Relaxed point defects in ScCr5Te9 (P-3)

Each is one defect in a periodic cell, named by the atoms that it adds and removes. Nearby atoms may have rearranged, and its site needn't be the most stable one. Unless it was free, the lattice is the bulk crystal's, which may come from another functional.

One interstitial H atom (Cr20HSc4Te36, net moment 25.1 μB), relaxed in r2SCAN+rVV10 with the lattice free:
61
Lattice="6.9229 0.0094 0.0067 3.4533 -6.0035 -0.0027 -0.0372 -0.0376 -37.9175" pbc="T T T"
Cr 6.865 -4.057 -37.903
Te 9.172 -4.075 -36.434
Te 5.732 -2.046 -36.437
Te 2.237 -0.046 -36.438
Sc 3.399 -2.059 -34.737
Te 4.608 -4.059 -33.044
Te 8.009 -2.091 -33.019
Te 4.565 -0.06 -33.016
Cr 3.439 -6.033 -31.614
Cr 6.878 -4.095 -31.514
Cr 3.401 -2.084 -31.486
Te 9.187 -4.078 -30.026
Te 5.717 -2.096 -30.03
Te 2.251 -0.059 -30.031
H 5.161 -3.032 -28.44
Cr 6.896 -0.026 -28.435
Te 1.136 -1.986 -26.854
Te 8.072 -6.006 -26.849
Te 4.606 -3.969 -26.85
Cr 6.922 -3.981 -25.394
Cr 3.445 -1.97 -25.366
Cr 6.884 -0.032 -25.266
Te 5.758 -6.005 -23.863
Te 2.314 -3.974 -23.861
Te 5.715 -2.006 -23.836
Sc 6.923 -4.006 -22.143
Te 4.59 -4.019 -20.443
Te 1.151 -1.989 -20.446
Te 4.633 -0.016 -20.439
Cr 3.453 -6.013 -18.952
Cr 3.458 -2.008 -18.977
Cr 6.917 -4.006 -18.913
Te 5.739 -5.998 -17.454
Te 2.302 -4.035 -17.455
Te 5.786 -1.993 -17.45
Sc 3.455 -2.011 -15.741
Te 8.035 -5.991 -14.038
Te 4.637 -4.002 -14.038
Te 8.062 -2.042 -14.033
Cr -0.006 -0.015 -12.631
Cr 6.911 -4.011 -12.514
Cr 3.453 -2.013 -12.487
Te 5.733 -6.008 -11.053
Te 9.223 -4.031 -11.048
Te 5.779 -1.993 -11.049
Cr 6.915 -0.007 -9.476
Te 4.581 -4.035 -7.914
Te 1.137 -1.996 -7.914
Te 4.627 -0.02 -7.91
Cr 6.907 -4.014 -6.475
Cr 3.449 -2.016 -6.448
Cr 6.913 -0.009 -6.328
Te 2.299 -3.985 -4.93
Te 5.723 -2.025 -4.924
Te 2.325 -0.036 -4.924
Sc 6.905 -4.017 -3.221
Te 4.574 -4.034 -1.512
Te 8.058 -1.993 -1.507
Te 4.621 -0.029 -1.508
Cr 3.444 -2.022 -0.049
Cr 6.908 -0.014 -0.01
